Relaxed structures: Pm-3m TbMg(100) on I41/amd BaCu2O2(001)

9 cells of TbMg(100) on 4 of BaCu2O2(001), with [001] along [100]; the film is strained by +0.2% and +0.2% in the plane and −0.1% along its normal. The learned potential PET-MAD placed the film on the substrate, for up to three pairs of terminations. DFT then relaxed up to 6 Å on each side of the interface, with the rest of the substrate held and the rest of the film rigid, and the same atoms of each slab alone.

The interface (32 Ba, 64 Cu, 36 Mg, 64 O and 36 Tb atoms), relaxed in r2SCAN+rVV10:
232
Lattice="11.3854 0 0 0 11.3854 0 0 0 48" pbc="T T F"
O 5.657 0.018 7.228
O 11.35 0.018 7.228
Ba 2.846 5.625 7.192
Ba 8.539 5.625 7.192
O 5.657 5.711 7.228
O 11.35 5.711 7.228
Ba 2.846 11.318 7.192
Ba 8.539 11.318 7.192
Cu 5.679 1.821 7.257
Cu 11.372 1.821 7.257
Cu 5.679 7.514 7.257
Cu 11.372 7.514 7.257
O 2.84 2.892 7.608
O 8.533 2.892 7.608
O 2.84 8.584 7.608
O 8.533 8.584 7.608
Cu 1.48 2.893 8.801
Cu 4.196 2.895 8.807
Cu 7.173 2.893 8.801
Cu 9.888 2.895 8.807
Cu 1.48 8.586 8.801
Cu 4.196 8.588 8.807
Cu 7.173 8.586 8.801
Cu 9.888 8.588 8.807
Ba 5.687 0.007 9.832
Ba 11.38 0.007 9.832
Ba 5.687 5.7 9.832
Ba 11.38 5.7 9.832
O 2.843 0.006 9.91
O 8.535 0.006 9.91
O 5.687 2.953 9.869
O 11.38 2.953 9.869
O 2.843 5.698 9.91
O 8.535 5.698 9.91
O 5.687 8.646 9.869
O 11.38 8.646 9.869
Cu 2.845 1.444 11.068
Cu 8.538 1.444 11.068
Cu 2.845 4.246 11.056
Cu 8.537 4.246 11.056
Cu 2.845 7.136 11.068
Cu 8.538 7.136 11.068
Cu 2.845 9.939 11.056
Cu 8.537 9.939 11.056
O 2.846 2.846 12.268
O 8.539 2.846 12.268
O 2.846 8.539 12.268
O 8.539 8.539 12.268
Ba 0 2.846 12.372
Ba 5.693 2.846 12.372
Ba 0 8.539 12.372
Ba 5.693 8.539 12.372
O 0 0 12.476
O 5.693 0 12.476
O 0 5.693 12.476
O 5.693 5.693 12.476
Cu 1.423 0 13.625
Cu 4.269 0 13.625
Cu 7.116 0 13.625
Cu 9.962 0 13.625
Cu 1.423 5.693 13.625
Cu 4.269 5.693 13.625
Cu 7.116 5.693 13.625
Cu 9.962 5.693 13.625
O 2.846 0 14.775
O 8.539 0 14.775
O 2.846 5.693 14.775
O 8.539 5.693 14.775
Ba 2.846 2.846 14.879
Ba 8.539 2.846 14.879
Ba 2.846 8.539 14.879
Ba 8.539 8.539 14.879
O 0 2.846 14.982
O 5.693 2.846 14.982
O 0 8.539 14.982
O 5.693 8.539 14.982
Cu 0 1.423 16.132
Cu 5.693 1.423 16.132
Cu 0 4.269 16.132
Cu 5.693 4.269 16.132
Cu 0 7.116 16.132
Cu 5.693 7.116 16.132
Cu 0 9.962 16.132
Cu 5.693 9.962 16.132
O 0 0 17.282
O 5.693 0 17.282
O 0 5.693 17.282
O 5.693 5.693 17.282
Ba 2.846 0 17.385
Ba 8.539 0 17.385
Ba 2.846 5.693 17.385
Ba 8.539 5.693 17.385
O 2.846 2.846 17.489
O 8.539 2.846 17.489
O 2.846 8.539 17.489
O 8.539 8.539 17.489
Cu 1.423 2.846 18.639
Cu 4.269 2.846 18.639
Cu 7.116 2.846 18.639
Cu 9.962 2.846 18.639
Cu 1.423 8.539 18.639
Cu 4.269 8.539 18.639
Cu 7.116 8.539 18.639
Cu 9.962 8.539 18.639
O 0 2.846 19.788
O 5.693 2.846 19.788
O 0 8.539 19.788
O 5.693 8.539 19.788
Ba 0 0 19.892
Ba 5.693 0 19.892
Ba 0 5.693 19.892
Ba 5.693 5.693 19.892
O 2.846 0 19.996
O 8.539 0 19.996
O 2.846 5.693 19.996
O 8.539 5.693 19.996
Cu 8.603 1.444 21.079
Cu 2.869 4.224 21.07
Cu 8.6 4.243 21.131
Cu 2.765 7.14 21.084
Cu 8.491 7.165 21.091
Cu 8.444 9.963 21.064
Cu 2.898 1.366 21.206
Cu 2.799 9.983 21.181
O 8.369 8.611 22.223
O 2.889 2.848 22.259
O 8.673 2.797 22.279
O 2.666 8.515 22.271
Ba 11.18 8.676 22.254
Ba 5.947 2.859 22.413
Ba 5.565 8.446 22.443
Ba 0.03 2.703 22.464
O 0.189 5.456 22.46
O 5.868 11.383 22.53
O 11.382 11.306 22.619
O 5.617 5.744 22.67
Cu 9.757 5.709 22.852
Cu 7.458 5.784 22.91
Cu 4.106 11.199 23.118
Cu 1.622 11.237 23.465
Cu 0.884 5.546 24.107
Cu 6.224 11.261 24.345
Cu 5.294 5.844 24.617
Cu 10.934 0.114 24.74
Ba 3.429 2.464 24.671
Ba 8.721 8.083 24.724
O 3.031 10.967 24.675
Ba 2.106 8.281 24.814
Ba 8.552 3.715 24.861
O 6.112 2.618 25.147
O 1.569 5.869 25.776
O 11.031 8.106 25.96
O 10.782 3.837 26.073
O 8.82 5.92 26.201
Cu 4.966 7.82 26.175
O 6.135 11.092 26.191
Cu 1.392 0.369 26.286
Cu 5.334 4.146 26.403
O 6.945 8.085 26.408
Cu 1.378 3.842 26.524
Tb 4.012 10.527 26.615
Tb 10.873 6 26.853
Tb 6.573 1.726 27.042
Tb 10.854 2.036 27.218
Tb 3.296 5.785 27.168
Tb 10.897 9.8 27.215
Tb 7.09 6.152 27.376
Tb 7.19 9.761 27.632
Tb 3.142 2.258 27.989
Mg 4.856 8.047 29.242
Mg 1.478 0.006 29.268
Mg 5.333 4.059 29.282
Mg 1.213 4.23 29.332
Mg 8.962 0.393 29.413
Mg 8.953 4.013 29.399
Mg 1.425 7.907 29.379
Mg 9.161 7.835 29.459
Mg 5.091 0.245 29.584
Tb 10.975 2.138 31.238
Tb 3.299 5.931 31.245
Tb 7.044 6.069 31.233
Tb 7.045 2.171 31.303
Tb 10.871 5.973 31.315
Tb 7.046 9.753 31.29
Tb 10.848 9.807 31.316
Tb 3.255 2.232 31.357
Tb 3.239 9.794 31.415
Mg 1.375 0.293 33.146
Mg 5.17 0.293 33.146
Mg 8.965 0.293 33.146
Mg 1.375 4.088 33.146
Mg 5.17 4.088 33.146
Mg 8.965 4.088 33.146
Mg 1.375 7.883 33.146
Mg 5.17 7.883 33.146
Mg 8.965 7.883 33.146
Tb 3.272 2.19 35.038
Tb 7.068 2.19 35.038
Tb 10.863 2.19 35.038
Tb 3.272 5.985 35.038
Tb 7.068 5.985 35.038
Tb 10.863 5.985 35.038
Tb 3.272 9.781 35.038
Tb 7.068 9.781 35.038
Tb 10.863 9.781 35.038
Mg 1.376 0.292 36.915
Mg 5.171 0.292 36.915
Mg 8.967 0.292 36.915
Mg 1.376 4.088 36.915
Mg 5.171 4.088 36.915
Mg 8.967 4.088 36.915
Mg 1.376 7.883 36.915
Mg 5.171 7.883 36.915
Mg 8.967 7.883 36.915
Tb 3.27 2.19 38.828
Tb 7.065 2.19 38.828
Tb 10.861 2.19 38.828
Tb 3.27 5.985 38.828
Tb 7.065 5.985 38.828
Tb 10.861 5.985 38.828
Tb 3.27 9.78 38.828
Tb 7.065 9.78 38.828
Tb 10.861 9.78 38.828
Mg 1.375 0.292 40.776
Mg 5.17 0.292 40.776
Mg 8.965 0.292 40.776
Mg 1.375 4.087 40.776
Mg 5.17 4.087 40.776
Mg 8.965 4.087 40.776
Mg 1.375 7.882 40.776
Mg 5.17 7.882 40.776
Mg 8.965 7.882 40.776

The strained slab of Pm-3m TbMg(100) alone (36 Mg and 36 Tb atoms), relaxed in r2SCAN+rVV10:
72
Lattice="11.3854 0 0 0 11.3854 0 0 0 26.88" pbc="T T F"
Tb 3.281 2.191 6.912
Tb 7.076 2.191 6.912
Tb 10.871 2.191 6.912
Tb 3.281 5.986 6.912
Tb 7.076 5.986 6.912
Tb 10.871 5.986 6.912
Tb 3.281 9.781 6.912
Tb 7.076 9.781 6.912
Tb 10.871 9.781 6.912
Mg 1.383 0.293 8.716
Mg 5.179 0.293 8.716
Mg 8.974 0.293 8.716
Mg 1.383 4.088 8.716
Mg 5.179 4.088 8.716
Mg 8.974 4.088 8.716
Mg 1.383 7.883 8.716
Mg 5.179 7.883 8.717
Mg 8.974 7.883 8.717
Tb 3.281 2.19 10.563
Tb 7.076 2.19 10.563
Tb 10.871 2.19 10.563
Tb 3.281 5.985 10.563
Tb 7.076 5.985 10.563
Tb 10.871 5.985 10.563
Tb 3.281 9.781 10.563
Tb 7.076 9.781 10.563
Tb 10.871 9.781 10.563
Mg 1.384 0.292 12.441
Mg 5.179 0.292 12.441
Mg 8.974 0.292 12.441
Mg 1.384 4.088 12.441
Mg 5.179 4.088 12.441
Mg 8.974 4.088 12.441
Mg 1.384 7.883 12.441
Mg 5.179 7.883 12.441
Mg 8.974 7.883 12.441
Tb 3.281 2.19 14.333
Tb 7.077 2.19 14.333
Tb 10.872 2.19 14.333
Tb 3.281 5.985 14.333
Tb 7.077 5.985 14.333
Tb 10.872 5.985 14.333
Tb 3.281 9.78 14.333
Tb 7.077 9.78 14.333
Tb 10.872 9.78 14.333
Mg 1.385 0.292 16.209
Mg 5.18 0.292 16.209
Mg 8.976 0.292 16.209
Mg 1.385 4.087 16.209
Mg 5.18 4.087 16.209
Mg 8.976 4.087 16.209
Mg 1.385 7.882 16.209
Mg 5.18 7.882 16.209
Mg 8.976 7.882 16.209
Tb 3.279 2.189 18.122
Tb 7.074 2.189 18.122
Tb 10.869 2.189 18.122
Tb 3.279 5.985 18.122
Tb 7.074 5.985 18.122
Tb 10.869 5.985 18.122
Tb 3.279 9.78 18.122
Tb 7.074 9.78 18.122
Tb 10.869 9.78 18.122
Mg 1.383 0.292 20.071
Mg 5.179 0.292 20.071
Mg 8.974 0.292 20.071
Mg 1.383 4.087 20.071
Mg 5.179 4.087 20.071
Mg 8.974 4.087 20.071
Mg 1.383 7.882 20.071
Mg 5.179 7.882 20.071
Mg 8.974 7.882 20.071

The interface (32 Ba, 64 Cu, 36 Mg, 64 O and 36 Tb atoms), relaxed in r2SCAN+rVV10:
232
Lattice="11.3854 0 0 0 11.3854 0 0 0 48" pbc="T T F"
Ba 2.846 5.625 7.425
Ba 8.539 5.625 7.425
Ba 2.846 11.318 7.425
Ba 8.539 11.318 7.425
O 5.657 0.018 7.461
O 11.35 0.018 7.461
Cu 5.679 1.821 7.49
Cu 11.372 1.821 7.49
O 5.657 5.711 7.461
O 11.35 5.711 7.461
Cu 5.679 7.514 7.49
Cu 11.372 7.514 7.49
O 2.84 2.892 7.841
O 8.533 2.892 7.841
O 2.84 8.584 7.841
O 8.533 8.584 7.841
Cu 1.48 2.893 9.034
Cu 4.196 2.895 9.04
Cu 7.173 2.893 9.034
Cu 9.888 2.895 9.04
Cu 1.48 8.586 9.034
Cu 4.196 8.588 9.04
Cu 7.173 8.586 9.034
Cu 9.888 8.588 9.04
O 2.843 0.006 10.143
Ba 5.687 0.007 10.065
O 8.535 0.006 10.143
Ba 11.38 0.007 10.065
O 5.687 2.953 10.102
O 11.38 2.953 10.102
O 2.843 5.698 10.143
Ba 5.687 5.7 10.065
O 8.535 5.698 10.143
Ba 11.38 5.7 10.065
O 5.687 8.646 10.102
O 11.38 8.646 10.102
Cu 2.845 1.444 11.301
Cu 8.538 1.444 11.301
Cu 2.845 4.246 11.289
Cu 8.537 4.246 11.289
Cu 2.845 7.136 11.301
Cu 8.538 7.136 11.301
Cu 2.845 9.939 11.289
Cu 8.537 9.939 11.289
O 2.846 2.846 12.501
O 8.539 2.846 12.501
O 2.846 8.539 12.501
O 8.539 8.539 12.501
Ba 0 2.846 12.605
Ba 5.693 2.846 12.605
Ba 0 8.539 12.605
Ba 5.693 8.539 12.605
O 0 0 12.709
O 5.693 0 12.709
O 0 5.693 12.709
O 5.693 5.693 12.709
Cu 1.423 0 13.858
Cu 4.269 0 13.858
Cu 7.116 0 13.858
Cu 9.962 0 13.858
Cu 1.423 5.693 13.858
Cu 4.269 5.693 13.858
Cu 7.116 5.693 13.858
Cu 9.962 5.693 13.858
O 2.846 0 15.008
O 8.539 0 15.008
O 2.846 5.693 15.008
O 8.539 5.693 15.008
Ba 2.846 2.846 15.112
Ba 8.539 2.846 15.112
Ba 2.846 8.539 15.112
Ba 8.539 8.539 15.112
O 0 2.846 15.215
O 5.693 2.846 15.215
O 0 8.539 15.215
O 5.693 8.539 15.215
Cu 0 1.423 16.365
Cu 5.693 1.423 16.365
Cu 0 4.269 16.365
Cu 5.693 4.269 16.365
Cu 0 7.116 16.365
Cu 5.693 7.116 16.365
Cu 0 9.962 16.365
Cu 5.693 9.962 16.365
O 0 0 17.515
O 5.693 0 17.515
O 0 5.693 17.515
O 5.693 5.693 17.515
Ba 2.846 0 17.618
Ba 8.539 0 17.618
Ba 2.846 5.693 17.618
Ba 8.539 5.693 17.618
O 2.846 2.846 17.722
O 8.539 2.846 17.722
O 2.846 8.539 17.722
O 8.539 8.539 17.722
Cu 1.423 2.846 18.872
Cu 4.269 2.846 18.872
Cu 7.116 2.846 18.872
Cu 9.962 2.846 18.872
Cu 1.423 8.539 18.872
Cu 4.269 8.539 18.872
Cu 7.116 8.539 18.872
Cu 9.962 8.539 18.872
O 0 2.846 20.021
O 5.693 2.846 20.021
O 0 8.539 20.021
O 5.693 8.539 20.021
Ba 0 0 20.125
Ba 5.693 0 20.125
Ba 0 5.693 20.125
Ba 5.693 5.693 20.125
O 2.846 0 20.229
O 8.539 0 20.229
O 2.846 5.693 20.229
O 8.539 5.693 20.229
Cu 2.808 1.42 21.349
Cu 2.806 4.274 21.347
Cu 8.553 7.121 21.35
Cu 8.476 1.421 21.381
Cu 8.481 4.269 21.386
Cu 2.866 7.106 21.399
Cu 2.868 9.97 21.386
Cu 8.553 9.959 21.351
O 2.776 2.849 22.461
O 8.398 2.841 22.539
O 2.884 8.546 22.535
O 8.569 8.54 22.485
Ba 5.569 2.846 22.591
Ba 11.216 2.804 22.688
O 5.845 5.628 22.677
Ba 0.053 8.583 22.674
Ba 5.696 8.563 22.66
O 5.773 11.354 22.68
O 0.023 5.634 22.753
O 0.198 11.316 22.792
Cu 1.527 5.832 23.746
Cu 4.356 5.807 23.684
Cu 4.375 0.127 23.829
Cu 7.253 5.623 23.812
Cu 7.208 11.383 23.799
Cu 1.647 0.192 23.904
Cu 10.033 5.562 23.932
Cu 10.169 0.008 23.959
O 8.63 0.212 24.921
O 2.982 5.992 24.852
Ba 2.717 3.144 24.966
Ba 8.568 8.358 24.985
O 3.089 0.386 25.111
O 0.359 2.166 25.146
O 8.597 5.551 25.066
Ba 2.841 8.956 25.137
Ba 7.894 2.799 25.2
O 5.657 8.763 25.211
O 0.117 8.527 25.262
O 5.272 2.683 25.508
Cu 6.265 10.4 26.162
Cu 11.037 10.104 26.332
Cu 10.854 3.29 26.398
Mg 4.694 1.007 26.478
Mg 0.707 0.99 26.728
Mg 3.742 5.809 26.651
Mg 8.744 0.025 26.897
Mg 9.114 5.357 27.018
Mg 0.249 7.77 27.072
Mg 5.487 8.21 27.093
Cu 5.324 3.72 27.191
Mg 0.907 4.931 27.676
Mg 8.46 8.413 28.123
Tb 3.08 2.932 29.136
Tb 6.434 6.073 29.11
Tb 2.855 10.498 29.148
Tb 6.466 10.611 29.096
Tb 10.377 2.862 29.173
Tb 10.658 10.455 29.209
Tb 6.738 2.693 29.329
Tb 2.832 6.752 29.414
Tb 10.444 6.6 29.691
Mg 1.026 1.012 31.128
Mg 1.029 4.607 31.141
Mg 4.852 8.554 31.095
Mg 8.426 8.591 31.114
Mg 8.604 0.847 31.158
Mg 4.712 0.931 31.201
Mg 8.513 4.66 31.226
Mg 1.02 8.622 31.225
Mg 4.731 4.663 31.313
Tb 2.87 2.827 33.043
Tb 6.665 2.827 33.043
Tb 10.46 2.827 33.043
Tb 2.87 6.622 33.043
Tb 6.665 6.622 33.043
Tb 10.46 6.622 33.043
Tb 2.87 10.417 33.043
Tb 6.665 10.417 33.043
Tb 10.46 10.417 33.043
Mg 0.973 0.93 34.935
Mg 4.768 0.93 34.935
Mg 8.563 0.93 34.935
Mg 0.973 4.725 34.935
Mg 4.768 4.725 34.935
Mg 8.563 4.725 34.935
Mg 0.973 8.52 34.935
Mg 4.768 8.52 34.935
Mg 8.563 8.52 34.935
Tb 2.867 2.83 36.833
Tb 6.662 2.83 36.833
Tb 10.457 2.83 36.833
Tb 2.867 6.625 36.833
Tb 6.662 6.625 36.833
Tb 10.457 6.625 36.833
Tb 2.867 10.42 36.833
Tb 6.662 10.42 36.833
Tb 10.457 10.42 36.833
Mg 0.972 0.932 38.731
Mg 4.767 0.932 38.731
Mg 8.562 0.932 38.731
Mg 0.972 4.727 38.731
Mg 4.767 4.727 38.731
Mg 8.562 4.727 38.731
Mg 0.972 8.523 38.731
Mg 4.767 8.523 38.731
Mg 8.562 8.523 38.731
Tb 2.867 2.829 40.566
Tb 6.662 2.829 40.566
Tb 10.458 2.829 40.566
Tb 2.867 6.624 40.566
Tb 6.662 6.624 40.566
Tb 10.458 6.624 40.566
Tb 2.867 10.419 40.566
Tb 6.662 10.419 40.566
Tb 10.458 10.419 40.566

The strained slab of Pm-3m TbMg(100) alone (36 Mg and 36 Tb atoms), relaxed in r2SCAN+rVV10:
72
Lattice="11.3854 0 0 0 11.3854 0 0 0 26.88" pbc="T T F"
Mg 0.95 0.926 6.786
Mg 4.739 0.927 6.782
Mg 8.562 0.934 6.787
Mg 0.947 4.734 6.784
Mg 4.742 4.733 6.781
Mg 8.56 4.728 6.787
Mg 0.949 8.532 6.789
Mg 4.738 8.532 6.784
Mg 8.562 8.53 6.78
Tb 2.854 2.833 8.797
Tb 6.648 2.832 8.79
Tb 10.442 2.833 8.805
Tb 2.855 6.629 8.801
Tb 6.646 6.628 8.791
Tb 10.442 6.627 8.807
Tb 2.854 10.422 8.805
Tb 6.648 10.425 8.794
Tb 10.442 10.425 8.81
Mg 0.958 0.938 10.685
Mg 4.753 0.937 10.681
Mg 8.54 0.938 10.683
Mg 0.958 4.73 10.684
Mg 4.753 4.73 10.678
Mg 8.539 4.729 10.681
Mg 0.957 8.525 10.686
Mg 4.754 8.525 10.681
Mg 8.54 8.525 10.682
Tb 2.853 2.833 12.555
Tb 6.648 2.833 12.555
Tb 10.443 2.833 12.555
Tb 2.853 6.628 12.555
Tb 6.648 6.628 12.555
Tb 10.443 6.628 12.555
Tb 2.853 10.424 12.555
Tb 6.648 10.424 12.555
Tb 10.443 10.424 12.555
Mg 0.955 0.936 14.447
Mg 4.75 0.936 14.447
Mg 8.545 0.936 14.447
Mg 0.955 4.731 14.447
Mg 4.75 4.731 14.447
Mg 8.545 4.731 14.447
Mg 0.955 8.526 14.447
Mg 4.75 8.526 14.447
Mg 8.545 8.526 14.447
Tb 2.849 2.836 16.344
Tb 6.644 2.836 16.344
Tb 10.439 2.836 16.344
Tb 2.849 6.631 16.344
Tb 6.644 6.631 16.344
Tb 10.439 6.631 16.344
Tb 2.849 10.426 16.344
Tb 6.644 10.426 16.344
Tb 10.439 10.426 16.344
Mg 0.955 0.939 18.243
Mg 4.75 0.939 18.243
Mg 8.545 0.939 18.243
Mg 0.955 4.734 18.243
Mg 4.75 4.734 18.243
Mg 8.545 4.734 18.243
Mg 0.955 8.529 18.243
Mg 4.75 8.529 18.243
Mg 8.545 8.529 18.243
Tb 2.85 2.835 20.077
Tb 6.645 2.835 20.077
Tb 10.44 2.835 20.077
Tb 2.85 6.63 20.077
Tb 6.645 6.63 20.077
Tb 10.44 6.63 20.077
Tb 2.85 10.425 20.077
Tb 6.645 10.425 20.077
Tb 10.44 10.425 20.077
